Relaxed structures from a DFT study of these cases:
- tricarbonyl(trimethylenemethane)ruthenium adsorbed on a full inhibitor layer of tris(dimethylamino)(methyl)silane (bound by SiMe(NMe2)3 + H* → SiC5H15N2* + C2H7N; 1.4 per nm²) on amorphous SiO2 with 4.1 OH per nm²
- the reaction O-H* + Ru(tmm)(CO)3 → O-Ru(CO)3(tmm·H)* (Ru(tmm)(CO)3 = tricarbonyl(trimethylenemethane)ruthenium) at a full inhibitor layer of tris(dimethylamino)(methyl)silane (bound by SiMe(NMe2)3 + H* → SiC5H15N2* + C2H7N; 1.4 per nm²) on amorphous SiO2 with 4.1 OH per nm²
- the reaction Ru(tmm)(CO)3 → Ru(tmm)(CO)2* + CO (Ru(tmm)(CO)3 = tricarbonyl(trimethylenemethane)ruthenium) at a full inhibitor layer of tris(dimethylamino)(methyl)silane (bound by SiMe(NMe2)3 + H* → SiC5H15N2* + C2H7N; 1.4 per nm²) on amorphous SiO2 with 4.1 OH per nm²
- the reaction [C5H15N2Si]* + Ru(tmm)(CO)3 → [C5H15N2Si]Ru(tmm)(CO)2* + CO (Ru(tmm)(CO)3 = tricarbonyl(trimethylenemethane)ruthenium) at a full inhibitor layer of tris(dimethylamino)(methyl)silane (bound by SiMe(NMe2)3 + H* → SiC5H15N2* + C2H7N; 1.4 per nm²) on amorphous SiO2 with 4.1 OH per nm²
- tricarbonyl(trimethylenemethane)ruthenium adsorbed on a full inhibitor layer of tris(dimethylamino)(methyl)silane (bound by SiMe(NMe2)3 + H* → SiC5H15N2* + C2H7N; 1.4 per nm²), less one molecule per cell, on amorphous SiO2 with 4.1 OH per nm²
- the reaction O-H* + Ru(tmm)(CO)3 → O-Ru(CO)3(tmm·H)* (Ru(tmm)(CO)3 = tricarbonyl(trimethylenemethane)ruthenium) at a full inhibitor layer of tris(dimethylamino)(methyl)silane (bound by SiMe(NMe2)3 + H* → SiC5H15N2* + C2H7N; 1.4 per nm²), less one molecule per cell, on amorphous SiO2 with 4.1 OH per nm²
- the reaction Ru(tmm)(CO)3 → Ru(tmm)(CO)2* + CO (Ru(tmm)(CO)3 = tricarbonyl(trimethylenemethane)ruthenium) at a full inhibitor layer of tris(dimethylamino)(methyl)silane (bound by SiMe(NMe2)3 + H* → SiC5H15N2* + C2H7N; 1.4 per nm²), less one molecule per cell, on amorphous SiO2 with 4.1 OH per nm²
- the reaction [C5H15N2Si]* + Ru(tmm)(CO)3 → [C5H15N2Si]Ru(tmm)(CO)2* + CO (Ru(tmm)(CO)3 = tricarbonyl(trimethylenemethane)ruthenium) at a full inhibitor layer of tris(dimethylamino)(methyl)silane (bound by SiMe(NMe2)3 + H* → SiC5H15N2* + C2H7N; 1.4 per nm²), less one molecule per cell, on amorphous SiO2 with 4.1 OH per nm²

They can include metastable forms and reference structures, such as a clean host or a free molecule. Learned potentials proposed many of the starting structures, and made any amorphous part.

A slab (C16H46N4O62RuSi31), relaxed in r2SCAN+rVV10 with the first 34 atoms held:
160
Lattice="12.0481 0 0 -0.1842 12.0409 0 0 0 30" pbc="T T F"
H 6.495 8.504 6
H 1.397 2.37 6.221
H 5.891 4.253 6.189
H 11.44 11.547 6.236
O 0.269 11.591 6.618
O 0.771 2.226 6.933
O 8.161 3.645 7.092
H 10.633 4.226 7.212
Si 6.606 3.958 7.436
Si 6.571 8.685 7.449
Si 0.771 0.764 7.654
O 7.192 10.182 7.744
H 2.94 4.14 7.884
Si 9.444 3.98 8.027
O 5.941 2.668 8.148
O 7.549 7.546 8.092
O 5.076 8.57 8.086
O 2.237 0.405 8.21
O 6.488 5.182 8.481
O 9.145 0.083 8.704
O 11.695 0.874 8.784
O 9.067 5.368 8.81
O 3.884 10.753 8.875
O 9.703 2.679 8.951
Si 7.654 6.183 8.968
Si 7.948 10.878 9.001
Si 3.326 0.06 9.346
Si 10.2 1.178 9.301
Si 4.285 9.267 9.312
O 8.806 9.659 9.647
O 2.968 8.441 9.835
O 6.863 11.426 10.101
O 5.329 9.28 10.562
O 2.308 11.819 10.685
Si 3.021 4.288 9.323
O 3.042 5.885 9.442
O 4.473 1.16 9.66
Si 5.363 2.511 9.662
O 4.384 3.74 9.994
O 1.807 3.566 10.124
O 7.331 6.401 10.542
Si 2.861 7.011 10.553
O 6.54 2.623 10.781
O 10.355 1.106 10.905
O 1.41 6.758 11.227
Si 9.179 9.493 11.223
O 10.641 10.056 11.541
O 11.761 3.265 11.569
O 4.137 7.023 11.572
O 9.05 3.197 11.734
Si 1.331 3.293 11.652
O 9.028 7.963 11.662
Si 7.086 11.501 11.711
Si 10.457 2.381 11.91
Si 4.981 8.386 11.909
O 7.956 0.872 12.045
Si 7.622 2.451 11.972
Si 7.709 7.072 11.96
Si 1.983 0.261 12.135
O 8.121 10.341 12.108
O 1.975 1.897 12.207
O 0.295 11.812 12.387
O 6.422 7.945 12.494
O 1.788 4.556 12.591
Si 1.194 6.081 12.69
O 5.822 11.376 12.722
O 4.012 9.233 12.885
Si 11.375 10.618 12.864
O 8.086 6.062 13.161
O 11.734 6.025 13.272
O 2.705 11.552 13.251
O 10.659 1.883 13.427
O 0.154 9.355 13.438
O 7.123 2.837 13.464
O 1.925 7.177 13.659
O 10.33 11.303 13.924
Si 3.317 10.223 13.963
H 5.357 4.777 14.367
Si 1.078 8.396 14.372
Si 5.843 11.414 14.372
Si 10.224 0.766 14.504
H 5.043 7.231 14.554
H 7.83 8.788 14.636
Si 8.476 6.58 14.672
O 8.592 8.194 14.707
O 8.643 0.984 14.811
Si 7.324 1.957 14.834
H 1.251 2.161 14.841
O 6.089 0.896 14.885
Si 11.499 6.134 14.911
O 2.24 9.42 14.884
O 4.487 10.756 14.937
H 7.926 10.903 14.937
H 2.859 1.447 15.029
H 4.64 3.3 15.008
H 3.703 4.806 15.036
O 7.053 10.492 14.963
C 4.708 4.382 15.151
O 9.914 6.026 15.152
O 0.062 7.609 15.365
C 2.051 1.962 15.559
O 0.276 4.985 15.645
C 5.065 7.535 15.603
O 7.39 5.986 15.693
H 5.558 8.506 15.658
O 11.007 0.973 15.87
H 2.426 2.934 15.898
H 4.038 7.664 15.933
O 7.367 2.888 16.128
H -0.023 4.192 16.172
H 6.688 3.605 16.27
N 5.27 4.668 16.486
Si 6.002 6.241 16.52
N 1.56 1.134 16.649
H 3.326 0.025 16.858
H 9.627 3.016 16.928
Si 11.989 1.338 17.118
N 11.68 3.036 17.442
H 3.411 4.217 17.392
H 7.089 8.671 17.42
C 2.599 0.558 17.479
H 4.631 2.929 17.457
C 4.478 4.012 17.52
H 8.416 7.497 17.518
H 10.213 4.533 17.606
O 2.304 6.538 17.617
C 10.292 3.443 17.676
H 3.604 9.764 17.77
H 5.419 9.974 17.907
C 7.503 7.853 18.006
H 3.152 1.309 18.062
N 6.515 6.751 18.149
C 3.266 6.825 18.19
H 1.99 11.883 18.183
H 1.539 3.258 18.309
H 8.098 5.337 18.335
H 11.568 11.242 18.33
H 0.521 4.698 18.387
C 4.503 9.599 18.351
C 0.517 3.608 18.463
H 4.759 4.348 18.514
C 11.557 0.252 18.554
H 9.935 3.144 18.672
H 10.493 0.35 18.78
C 7.212 5.668 18.888
H 6.558 4.816 19.045
H 7.76 8.221 18.998
Ru 4.637 7.53 19.247
H 0.066 0.515 19.456
H 0.205 3.333 19.48
H 2.298 8.992 19.713
C 4.406 9.521 19.773
H 7.521 6.049 19.862
H 6.543 9.549 20.107
C 3.228 8.853 20.252
C 4.622 6.169 20.544
C 5.599 9.17 20.477
H 3.13 8.673 21.315
O 4.536 5.381 21.382
H 5.538 9.02 21.548

A slab (C12H32N2O63RuSi30), relaxed in r2SCAN+rVV10 with the first 34 atoms held:
140
Lattice="12.0481 0 0 -0.1842 12.0409 0 0 0 27.5" pbc="T T F"
H 6.495 8.504 6
H 1.397 2.37 6.221
H 5.891 4.253 6.189
H 11.44 11.547 6.235
O 0.269 11.591 6.618
O 0.771 2.226 6.933
O 8.161 3.645 7.092
H 10.633 4.226 7.212
Si 6.606 3.958 7.436
Si 6.571 8.685 7.449
Si 0.771 0.764 7.654
O 7.192 10.182 7.743
H 2.94 4.14 7.884
Si 9.444 3.98 8.027
O 5.941 2.668 8.148
O 7.549 7.546 8.092
O 5.076 8.57 8.086
O 2.237 0.405 8.21
O 6.488 5.182 8.481
O 9.145 0.083 8.704
O 11.695 0.874 8.784
O 9.067 5.368 8.81
O 3.884 10.753 8.875
O 9.703 2.679 8.951
Si 7.654 6.183 8.968
Si 7.948 10.878 9
Si 3.326 0.06 9.347
Si 10.2 1.178 9.301
Si 4.285 9.267 9.312
O 8.806 9.659 9.647
O 2.968 8.441 9.835
O 6.863 11.426 10.101
O 5.329 9.28 10.562
O 2.308 11.819 10.685
Si 3.021 4.292 9.321
O 3.039 5.889 9.444
O 4.472 1.161 9.66
Si 5.362 2.513 9.663
O 4.383 3.742 9.992
O 1.804 3.577 10.119
O 7.343 6.421 10.544
Si 2.858 7.013 10.557
O 6.536 2.626 10.784
O 10.358 1.108 10.903
O 1.407 6.767 11.235
Si 9.173 9.501 11.225
O 10.634 10.079 11.514
Si 1.323 3.303 11.644
O 11.753 3.278 11.552
O 4.134 7.026 11.574
O 9.049 3.204 11.728
O 9.022 7.982 11.71
Si 7.085 11.51 11.71
Si 10.456 2.388 11.9
Si 4.975 8.388 11.913
O 7.97 0.875 12.025
Si 7.624 2.451 11.971
Si 7.701 7.079 11.974
Si 1.992 0.277 12.131
O 8.117 10.348 12.111
O 1.971 1.91 12.196
O 0.306 11.819 12.372
O 6.412 7.947 12.511
O 1.771 4.56 12.594
Si 1.181 6.085 12.694
O 5.825 11.403 12.727
Si 11.389 10.622 12.832
O 4.005 9.238 12.885
O 8.067 6.056 13.165
O 11.716 6.032 13.268
O 2.723 11.585 13.251
O 10.672 1.885 13.411
O 0.161 9.339 13.366
O 7.137 2.809 13.473
O 1.912 7.171 13.676
O 10.367 11.289 13.921
Si 3.317 10.244 13.955
Si 1.064 8.413 14.346
Si 5.864 11.397 14.38
Si 10.273 0.76 14.494
Si 8.392 6.437 14.726
O 8.691 0.941 14.801
H 2.955 1.792 14.848
Si 7.376 1.926 14.835
H 7.607 8.645 14.776
O 6.154 0.86 14.942
H 1.417 2.668 14.897
Si 11.467 6.168 14.901
O 2.21 9.456 14.853
O 7.048 10.421 14.926
O 4.497 10.746 14.932
H 7.946 10.768 14.87
O 8.304 8.016 15.01
O 9.887 5.997 15.14
H 4.43 6.505 15.174
O 0.012 7.659 15.333
C 2.232 2.279 15.51
H 5.537 7.932 15.545
O 0.279 5.075 15.685
O 7.398 5.545 15.671
O 11.112 0.999 15.824
C 4.736 7.276 15.873
H 2.735 3.14 15.975
H 7.41 3.864 15.954
H 6.597 5.97 16.017
O 7.442 2.895 16.101
H -0.008 4.245 16.177
N 1.731 1.334 16.495
H 3.493 0.194 16.556
H 2.43 6.112 16.582
C 3.742 7.84 16.738
Si 0.114 1.409 17.007
H 9.7 2.908 16.994
C 2.79 0.675 17.242
C 2.767 6.918 17.223
N 11.77 3.082 17.386
H 5.052 9.434 17.396
C 10.37 3.382 17.709
H 10.199 4.462 17.664
C 4.237 8.783 17.688
O 4.868 3.609 17.762
H 3.363 1.381 17.857
C 4.902 4.748 17.86
H 2.195 11.945 17.894
Ru 4.844 6.655 18.045
H 2.053 7.26 17.963
H 1.66 3.453 18.134
H -0.169 11.276 18.174
C 11.854 0.274 18.438
C 0.621 3.68 18.381
H 0.501 4.767 18.379
C 6.702 6.984 18.398
H 3.559 9.17 18.439
O 7.803 7.207 18.611
H 10.801 0.33 18.724
H 10.099 3.041 18.717
H 0.405 0.529 19.314
H 0.413 3.317 19.396
C 4.322 6.622 19.879
O 3.969 6.625 20.967

A slab (C12H32N2O63RuSi30), relaxed in r2SCAN+rVV10 with the first 34 atoms held:
140
Lattice="12.0481 0 0 -0.1842 12.0409 0 0 0 27.5" pbc="T T F"
H 6.495 8.504 6
H 1.397 2.37 6.221
H 5.891 4.253 6.189
H 11.44 11.547 6.235
O 0.269 11.591 6.618
O 0.771 2.226 6.933
O 8.161 3.645 7.092
H 10.633 4.226 7.212
Si 6.606 3.958 7.436
Si 6.571 8.685 7.449
Si 0.771 0.764 7.654
O 7.192 10.182 7.743
H 2.94 4.14 7.884
Si 9.444 3.98 8.027
O 5.941 2.668 8.148
O 7.549 7.546 8.092
O 5.076 8.57 8.086
O 2.237 0.405 8.21
O 6.488 5.182 8.481
O 9.145 0.083 8.704
O 11.695 0.874 8.784
O 9.067 5.368 8.81
O 3.884 10.753 8.875
O 9.703 2.679 8.951
Si 7.654 6.183 8.968
Si 7.948 10.878 9
Si 3.326 0.06 9.347
Si 10.2 1.178 9.301
Si 4.285 9.267 9.312
O 8.806 9.659 9.647
O 2.968 8.441 9.835
O 6.863 11.426 10.101
O 5.329 9.28 10.562
O 2.308 11.819 10.685
Si 3.021 4.295 9.321
O 3.038 5.891 9.447
O 4.472 1.161 9.66
Si 5.362 2.512 9.663
O 4.382 3.742 9.992
O 1.802 3.58 10.115
O 7.348 6.416 10.546
Si 2.859 7.015 10.56
O 6.533 2.621 10.79
O 10.35 1.106 10.904
O 1.406 6.765 11.239
Si 9.178 9.494 11.224
O 11.748 3.277 11.544
O 10.646 10.057 11.514
Si 1.318 3.303 11.638
O 4.134 7.028 11.576
O 9.043 3.201 11.731
O 9.024 7.976 11.717
Si 7.087 11.505 11.708
Si 10.452 2.388 11.898
Si 4.969 8.395 11.914
O 7.961 0.872 12.045
Si 7.619 2.449 11.979
Si 7.692 7.085 11.976
Si 1.986 0.276 12.13
O 8.132 10.354 12.109
O 1.967 1.909 12.187
O 0.295 11.826 12.364
O 6.421 7.98 12.489
O 1.763 4.557 12.595
Si 1.179 6.083 12.698
O 5.823 11.379 12.717
O 3.976 9.269 12.844
Si 11.385 10.626 12.83
O 8.036 6.067 13.182
O 11.717 6.024 13.286
O 2.7 11.589 13.271
O 10.674 1.889 13.41
O 0.174 9.365 13.39
O 7.14 2.814 13.483
O 1.904 7.173 13.677
O 10.338 11.292 13.899
Si 3.313 10.244 13.952
Si 1.072 8.417 14.354
Si 5.869 11.367 14.367
Si 10.275 0.762 14.492
O 4.766 7.144 14.639
Si 8.359 6.433 14.744
H 7.968 10.672 14.746
O 8.709 0.989 14.843
Si 7.355 1.92 14.843
H 2.882 1.975 14.75
H 1.258 2.682 14.773
O 6.156 0.831 14.921
Si 11.457 6.186 14.914
H 7.494 8.605 14.85
O 2.239 9.43 14.874
O 7.057 10.398 14.908
O 4.503 10.724 14.929
O 9.873 6.043 15.135
O 8.208 7.994 15.083
O 0.02 7.668 15.344
C 2.122 2.433 15.391
O 0.233 5.096 15.741
O 7.4 5.493 15.684
O 11.171 0.955 15.796
H 2.531 3.378 15.777
C 4.776 7.246 15.779
H 7.358 3.844 15.963
O 7.308 2.876 16.123
H 11.962 4.265 16.201
H 6.76 5.926 16.266
N 1.748 1.523 16.459
H 3.605 0.544 16.588
H 9.613 2.755 16.872
H 4.722 4.446 16.933
H 2.515 5.62 16.857
Si 0.135 1.436 16.984
C 2.893 1.074 17.23
N 11.636 3.056 17.394
C 10.205 3.261 17.63
H 9.966 4.329 17.583
H 3.429 1.921 17.686
Ru 4.74 7.218 17.679
C 4.94 4.983 17.849
C 2.8 6.109 17.781
C 3.965 8.952 17.927
H 2.588 0.394 18.022
C 6.541 7.747 18.089
O 3.453 9.957 18.11
H 0.14 11.3 18.129
H 1.446 3.523 18.273
H 2.014 6.673 18.268
C 12.005 0.252 18.397
H 5.812 4.642 18.395
O 7.6 8.044 18.4
C 0.381 3.679 18.458
H 0.198 4.756 18.474
H 9.891 2.889 18.615
C 3.855 5.568 18.58
H 10.947 0.152 18.654
H 0.489 0.579 19.292
H 0.132 3.275 19.449
C 4.243 6.372 19.697
H 3.483 6.932 20.227
H 5.111 6.079 20.275

A slab (C12H32N2O63RuSi30), relaxed in r2SCAN+rVV10 with the first 34 atoms held:
140
Lattice="12.0481 0 0 -0.1842 12.0409 0 0 0 27.5" pbc="T T F"
H 6.495 8.504 6
H 1.397 2.37 6.221
H 5.891 4.253 6.189
H 11.44 11.547 6.235
O 0.269 11.591 6.618
O 0.771 2.226 6.933
O 8.161 3.645 7.092
H 10.633 4.226 7.212
Si 6.606 3.958 7.436
Si 6.571 8.685 7.449
Si 0.771 0.764 7.654
O 7.192 10.182 7.743
H 2.94 4.14 7.884
Si 9.444 3.98 8.027
O 5.941 2.668 8.148
O 7.549 7.546 8.092
O 5.076 8.57 8.086
O 2.237 0.405 8.21
O 6.488 5.182 8.481
O 9.145 0.083 8.704
O 11.695 0.874 8.784
O 9.067 5.368 8.81
O 3.884 10.753 8.875
O 9.703 2.679 8.951
Si 7.654 6.183 8.968
Si 7.948 10.878 9
Si 3.326 0.06 9.347
Si 10.2 1.178 9.301
Si 4.285 9.267 9.312
O 8.806 9.659 9.647
O 2.968 8.441 9.835
O 6.863 11.426 10.101
O 5.329 9.28 10.562
O 2.308 11.819 10.685
Si 3.03 4.295 9.32
O 3.057 5.891 9.443
O 4.472 1.16 9.659
Si 5.364 2.509 9.66
O 4.387 3.739 9.997
O 1.808 3.587 10.116
O 7.339 6.415 10.542
Si 2.857 7.014 10.554
O 6.546 2.611 10.771
O 10.364 1.109 10.903
O 1.399 6.761 11.215
Si 9.163 9.49 11.229
O 11.755 3.284 11.54
O 10.624 10.07 11.527
Si 1.323 3.308 11.637
O 4.123 7.034 11.582
O 9.054 3.204 11.723
O 9.018 7.968 11.707
Si 7.086 11.513 11.711
Si 10.462 2.392 11.896
Si 4.981 8.388 11.914
O 7.99 0.871 12.026
Si 7.632 2.445 11.958
Si 7.706 7.054 11.981
Si 1.982 0.278 12.128
O 8.1 10.335 12.112
O 1.973 1.913 12.185
O 0.289 11.837 12.365
O 6.411 7.927 12.51
O 1.761 4.568 12.592
Si 1.164 6.095 12.681
O 5.826 11.433 12.733
Si 11.373 10.641 12.836
O 4.032 9.247 12.902
O 8.059 6.008 13.152
O 11.702 6.048 13.256
O 2.702 11.576 13.252
O 10.687 1.901 13.41
O 7.119 2.813 13.444
O 0.173 9.386 13.39
O 1.902 7.188 13.651
H 5.36 5.85 13.81
O 10.329 11.314 13.905
H 3.83 4.995 14.004
Si 3.325 10.252 13.964
Si 1.069 8.426 14.344
Si 5.87 11.42 14.387
Si 10.265 0.785 14.496
H 5.33 4.228 14.527
C 4.808 5.179 14.463
H 1.281 2.567 14.749
Si 8.345 6.392 14.735
H 7.959 10.661 14.736
O 8.701 1.032 14.835
H 2.922 1.9 14.775
Si 7.36 1.978 14.837
H 7.535 8.56 14.759
Si 11.45 6.188 14.891
O 8.317 8.01 14.899
O 2.242 9.434 14.869
O 7.042 10.431 14.924
O 4.495 10.781 14.94
O 6.16 0.884 14.955
O 9.877 6.016 15.138
H 4.815 7.78 15.12
O 0.015 7.672 15.325
C 2.131 2.337 15.394
O 0.275 5.101 15.675
O 7.326 5.588 15.668
O 11.137 0.974 15.815
H 2.501 3.291 15.796
H 7.364 3.995 15.849
C 4.529 5.771 15.801
C 4.561 7.173 15.981
O 7.338 3.012 16.053
H -0.027 4.269 16.135
N 1.741 1.406 16.44
H 3.608 0.457 16.557
H 3.908 7.658 16.697
H 4.633 3.862 16.767
C 4.443 4.918 16.923
Si 0.13 1.417 16.99
H 9.671 2.859 16.969
C 2.867 0.919 17.215
Ru 6.204 6.31 17.302
N 11.735 3.07 17.376
C 7.324 7.871 17.526
H 10.145 4.431 17.61
C 10.33 3.354 17.68
H 3.777 5.154 17.745
H 3.375 1.727 17.766
O 7.897 8.811 17.816
H 2.545 0.169 17.937
H 1.611 3.476 18.13
H 0.002 11.285 18.16
C 11.948 0.265 18.421
C 0.568 3.693 18.369
H 0.436 4.779 18.352
C 7.173 5.113 18.453
H 10.893 0.246 18.703
H 10.054 3.031 18.693
C 5.19 6.909 18.738
O 7.673 4.405 19.192
H 0.475 0.565 19.299
H 0.359 3.339 19.388
O 4.57 7.286 19.624

A slab (C12H32N2O63RuSi30), relaxed in r2SCAN+rVV10 with the first 34 atoms held:
140
Lattice="12.0481 0 0 -0.1842 12.0409 0 0 0 27.5" pbc="T T F"
H 6.495 8.504 6
H 1.397 2.37 6.221
H 5.891 4.253 6.189
H 11.44 11.547 6.235
O 0.269 11.591 6.618
O 0.771 2.226 6.933
O 8.161 3.645 7.092
H 10.633 4.226 7.212
Si 6.606 3.958 7.436
Si 6.571 8.685 7.449
Si 0.771 0.764 7.654
O 7.192 10.182 7.743
H 2.94 4.14 7.884
Si 9.444 3.98 8.027
O 5.941 2.668 8.148
O 7.549 7.546 8.092
O 5.076 8.57 8.086
O 2.237 0.405 8.21
O 6.488 5.182 8.481
O 9.145 0.083 8.704
O 11.695 0.874 8.784
O 9.067 5.368 8.81
O 3.884 10.753 8.875
O 9.703 2.679 8.951
Si 7.654 6.183 8.968
Si 7.948 10.878 9
Si 3.326 0.06 9.347
Si 10.2 1.178 9.301
Si 4.285 9.267 9.312
O 8.806 9.659 9.647
O 2.968 8.441 9.835
O 6.863 11.426 10.101
O 5.329 9.28 10.562
O 2.308 11.819 10.685
Si 3.009 4.294 9.326
O 2.978 5.888 9.471
O 4.468 1.168 9.661
Si 5.361 2.52 9.667
O 4.383 3.755 9.985
O 1.803 3.559 10.123
O 7.329 6.41 10.547
Si 2.829 7.023 10.58
O 6.527 2.632 10.803
O 10.359 1.103 10.902
Si 9.192 9.481 11.222
O 1.39 6.799 11.299
O 11.738 3.294 11.546
O 10.675 9.997 11.53
Si 1.308 3.307 11.647
O 4.125 7.026 11.573
O 9.049 3.198 11.742
O 8.99 7.968 11.724
Si 7.107 11.503 11.701
Si 10.457 2.382 11.901
Si 4.945 8.401 11.905
O 7.969 0.875 12.03
Si 7.621 2.449 11.988
Si 7.644 7.095 11.972
Si 2.007 0.273 12.142
O 8.17 10.37 12.101
O 1.941 1.906 12.199
O 0.339 11.763 12.386
O 6.391 8.004 12.492
O 1.75 4.57 12.596
O 5.848 11.356 12.706
Si 1.195 6.103 12.764
O 3.95 9.26 12.835
Si 11.424 10.565 12.846
O 7.913 6.107 13.227
O 2.769 11.63 13.273
O 10.71 1.857 13.397
O 11.76 6.036 13.422
O 0.202 9.299 13.414
O 7.165 2.791 13.503
O 1.976 7.173 13.72
O 10.382 11.249 13.911
Si 3.359 10.271 13.952
Si 1.163 8.428 14.401
Si 5.936 11.334 14.353
Si 10.326 0.731 14.486
H 2.722 2.691 14.506
H 8.062 10.743 14.715
O 8.752 0.933 14.812
H 1.077 3.24 14.835
Si 8.247 6.57 14.753
O 9.776 7.081 14.802
O 7.175 10.382 14.834
O 6.213 0.787 14.92
Si 7.406 1.878 14.851
Si 11.266 6.463 14.943
O 2.28 9.494 14.885
O 4.586 10.673 14.91
H 7.276 8.687 14.985
C 2.015 2.933 15.304
O 7.292 7.767 15.332
O 0.177 7.702 15.461
O 11.206 0.942 15.794
H 3.707 0.966 15.807
O 7.959 5.327 15.759
H 2.421 3.796 15.854
H 7.545 3.754 15.985
O 11.221 5.279 15.986
O 7.374 2.802 16.147
N 1.804 1.778 16.158
H 11.539 4.375 16.278
C 3.048 1.205 16.646
H 7.953 5.66 16.681
Si 0.281 1.497 16.855
H 9.764 9.002 17.139
H 2.867 0.284 17.2
H 9.654 2.529 17.159
H 3.594 1.9 17.3
N 11.693 3.049 17.384
H 9.684 6.56 17.608
Ru 7.118 8.019 17.622
C 6.031 9.551 17.602
C 5.695 6.8 17.838
O 5.431 10.521 17.75
H 0.524 11.314 17.827
C 10.305 3.04 17.865
C 9.043 9.157 17.936
H 1.547 3.723 18.014
H 9.949 4.068 17.968
O 2.341 8.792 17.989
O 4.831 6.075 18.07
C 0.382 0.242 18.212
C 8.887 6.762 18.319
H 8.901 10.178 18.269
C 0.511 3.732 18.356
H 0.194 4.773 18.463
H 11.442 0.097 18.654
H 10.215 2.552 18.845
C 8.779 8.092 18.841
H 1.069 0.536 19.007
H 8.64 5.943 18.987
C 2.917 8.767 18.957
H 0.466 3.261 19.347
C 7.631 8.289 19.69
H 7.43 9.285 20.069
H 7.326 7.478 20.341

A slab (C11H32N2O62RuSi30), relaxed in r2SCAN+rVV10 with the first 34 atoms held:
138
Lattice="12.0481 0 0 -0.1842 12.0409 0 0 0 27.5" pbc="T T F"
H 6.495 8.504 6
H 1.397 2.37 6.221
H 5.891 4.253 6.189
H 11.44 11.547 6.235
O 0.269 11.591 6.618
O 0.771 2.226 6.933
O 8.161 3.645 7.092
H 10.633 4.226 7.212
Si 6.606 3.958 7.436
Si 6.571 8.685 7.449
Si 0.771 0.764 7.654
O 7.192 10.182 7.743
H 2.94 4.14 7.884
Si 9.444 3.98 8.027
O 5.941 2.668 8.148
O 7.549 7.546 8.092
O 5.076 8.57 8.086
O 2.237 0.405 8.21
O 6.488 5.182 8.481
O 9.145 0.083 8.704
O 11.695 0.874 8.784
O 9.067 5.368 8.81
O 3.884 10.753 8.875
O 9.703 2.679 8.951
Si 7.654 6.183 8.968
Si 7.948 10.878 9
Si 3.326 0.06 9.347
Si 10.2 1.178 9.301
Si 4.285 9.267 9.312
O 8.806 9.659 9.647
O 2.968 8.441 9.835
O 6.863 11.426 10.101
O 5.329 9.28 10.562
O 2.308 11.819 10.685
Si 3.022 4.293 9.322
O 3.024 5.889 9.45
O 4.471 1.163 9.66
Si 5.363 2.514 9.664
O 4.388 3.748 9.99
O 1.811 3.567 10.119
O 7.354 6.419 10.552
Si 2.849 7.015 10.563
O 6.539 2.624 10.787
O 10.353 1.104 10.902
Si 9.18 9.51 11.223
O 1.401 6.767 11.252
O 11.754 3.277 11.537
O 10.648 10.067 11.516
Si 1.324 3.297 11.642
O 4.134 7.025 11.571
O 9.052 3.203 11.733
O 9.02 7.994 11.722
Si 7.084 11.516 11.704
Si 10.461 2.386 11.897
Si 4.964 8.392 11.912
O 7.97 0.876 12.037
Si 7.626 2.451 11.977
Si 7.692 7.102 11.974
Si 1.998 0.271 12.138
O 8.125 10.361 12.105
O 1.97 1.904 12.195
O 0.31 11.815 12.377
O 6.408 7.966 12.51
O 1.765 4.555 12.595
Si 1.178 6.078 12.712
O 5.804 11.409 12.693
Si 11.395 10.618 12.838
O 3.99 9.237 12.878
O 8.06 6.124 13.207
O 11.716 6.007 13.308
O 2.723 11.578 13.264
O 10.696 1.882 13.403
O 0.169 9.345 13.388
O 7.146 2.813 13.48
O 1.905 7.168 13.688
O 10.351 11.284 13.908
Si 3.323 10.237 13.968
Si 5.878 11.381 14.344
Si 1.074 8.412 14.365
Si 10.304 0.761 14.495
H 2.99 1.976 14.732
H 7.991 10.785 14.694
O 8.732 0.982 14.82
Si 7.391 1.922 14.84
H 1.404 2.755 14.843
Si 8.359 6.433 14.772
O 7.106 10.411 14.798
O 6.19 0.832 14.927
Si 11.462 6.173 14.938
H 7.601 8.662 14.858
O 2.231 9.44 14.876
O 4.529 10.725 14.922
O 9.868 6.043 15.174
O 8.226 8.006 15.225
O 0.012 7.666 15.349
C 2.254 2.396 15.425
O 7.274 5.561 15.626
O 11.204 0.967 15.787
O 0.23 5.094 15.773
H 2.713 3.269 15.911
H 7.306 3.858 15.915
O 7.404 2.902 16.103
H -0.026 4.235 16.227
H 3.698 0.426 16.419
N 1.834 1.388 16.385
H 7.146 5.948 16.511
Si 0.231 1.365 16.952
H 9.752 2.794 17.036
C 2.953 0.818 17.116
N 11.825 3.002 17.405
C 8.432 10.232 17.394
O 8.684 11.356 17.42
C 6.169 8.616 17.482
H 10.6 7.102 17.644
Ru 8.044 8.404 17.554
O 5.031 8.755 17.565
H 3.458 1.566 17.747
C 10.425 3.219 17.778
H 10.235 4.294 17.84
H 2.444 12.037 17.752
H 8.657 5.557 17.876
H 0.104 11.191 18.036
H 1.712 3.444 18.117
C 0.034 0.166 18.348
C 10.088 7.791 18.304
C 0.672 3.594 18.408
H 0.49 4.67 18.474
C 8.155 6.322 18.457
H 11.04 0.157 18.671
H 10.679 8.614 18.685
H 10.183 2.785 18.758
H 7.272 5.994 18.996
C 8.97 7.337 19.055
H 0.658 0.421 19.207
H 0.518 3.16 19.405
C 8.212 8.384 19.691
H 8.746 9.234 20.1
H 7.299 8.118 20.21
